Relaxed crystal structures

SiB3 (P2/m), relaxed in r2SCAN:
{"group": "P2/m", "cell": {"a": 5.197, "b": 6.281, "c": 5.215, "beta": 106.95}, "sites": [["Si", "2l", 0.5, 0.3093, 0.5], ["Si", "2n", 0.2935, 0.5, 0.8315], ["B", "2m", 0.3304, 0, 0.9816], ["B", "2m", 0.0208, 0, 0.6699], ["B", "4o", 0.1109, 0.2251, 0.8896], ["B", "4o", 0.2252, 0.1435, 0.2275]]}

BeSi2B2 (P-4m2), relaxed in r2SCAN:
{"group": "P-4m2", "cell": {"a": 3.352, "c": 4.773}, "sites": [["Be", "1a", 0, 0, 0], ["Si", "1b", 0.5, 0.5, 0], ["Si", "1d", 0, 0, 0.5], ["B", "2g", 0, 0.5, 0.2434]]}

SiAs2 (Pa-3), relaxed in r2SCAN:
{"group": "Pa-3", "cell": {"a": 6.055}, "sites": [["Si", "4a", 0, 0, 0], ["As", "8c", 0.3854, 0.3854, 0.3854]]}
